Relaxed structures: BaRh3B2

In BaRh3B2, every Rh atom was replaced by Cu, Pt or Au. Each began in the structure of BaRh3B2, and the atoms and the lattice relaxed within its symmetry.

BaRh3B2 (P6/mmm), relaxed in r2SCAN+SOC:
{"group": "P6/mmm", "cell": {"a": 5.741, "c": 2.96}, "sites": [["B", "2c", "1/3", "2/3", 0], ["Ba", "1a", 0, 0, 0], ["Rh", "3g", 0, 0.5, 0.5]]}

BaCu3B2 (P6/mmm), relaxed in PBEsol:
{"group": "P6/mmm", "cell": {"a": 5.601, "c": 2.88}, "sites": [["B", "2c", "1/3", "2/3", 0], ["Ba", "1a", 0, 0, 0], ["Cu", "3g", 0, 0.5, 0.5]]}

BaCu3B2 (P6/mmm), relaxed in r2SCAN+SOC:
{"group": "P6/mmm", "cell": {"a": 5.659, "c": 2.904}, "sites": [["B", "2c", "1/3", "2/3", 0], ["Ba", "1a", 0, 0, 0], ["Cu", "3g", 0, 0.5, 0.5]]}

BaPt3B2 (P6/mmm), unstable to distortion according to a learned potential, relaxed in PBEsol:
{"group": "P6/mmm", "cell": {"a": 5.625, "c": 3.233}, "sites": [["B", "2c", "1/3", "2/3", 0], ["Ba", "1a", 0, 0, 0], ["Pt", "3g", 0, 0.5, 0.5]]}

BaPt3B2 (P6/mmm), unstable to distortion according to a learned potential, relaxed in r2SCAN+SOC:
{"group": "P6/mmm", "cell": {"a": 5.669, "c": 3.255}, "sites": [["B", "2c", "1/3", "2/3", 0], ["Ba", "1a", 0, 0, 0], ["Pt", "3g", 0, 0.5, 0.5]]}

BaAu3B2 (P6/mmm), relaxed in PBEsol:
{"group": "P6/mmm", "cell": {"a": 6.029, "c": 3.106}, "sites": [["Au", "3g", 0, 0.5, 0.5], ["B", "2c", "1/3", "2/3", 0], ["Ba", "1a", 0, 0, 0]]}

BaAu3B2 (P6/mmm), relaxed in r2SCAN+SOC:
{"group": "P6/mmm", "cell": {"a": 6.071, "c": 3.138}, "sites": [["Au", "3g", 0, 0.5, 0.5], ["B", "2c", "1/3", "2/3", 0], ["Ba", "1a", 0, 0, 0]]}

BaPt3B2 (P6/mmm), held on the lattice of BaRh3B2, relaxed in r2SCAN:
{"group": "P6/mmm", "cell": {"a": 5.741, "c": 2.96}, "sites": [["B", "2c", "1/3", "2/3", 0], ["Ba", "1a", 0, 0, 0], ["Pt", "3g", 0, 0.5, 0.5]]}

BaPt3B2 (P6/mmm), held on the lattice of BaRh3B2, relaxed in PBEsol:
{"group": "P6/mmm", "cell": {"a": 5.696, "c": 2.936}, "sites": [["B", "2c", "1/3", "2/3", 0], ["Ba", "1a", 0, 0, 0], ["Pt", "3g", 0, 0.5, 0.5]]}

BaPt3B2 (P6/mmm), held on the lattice of BaRh3B2, relaxed in r2SCAN+SOC:
{"group": "P6/mmm", "cell": {"a": 5.741, "c": 2.96}, "sites": [["B", "2c", "1/3", "2/3", 0], ["Ba", "1a", 0, 0, 0], ["Pt", "3g", 0, 0.5, 0.5]]}
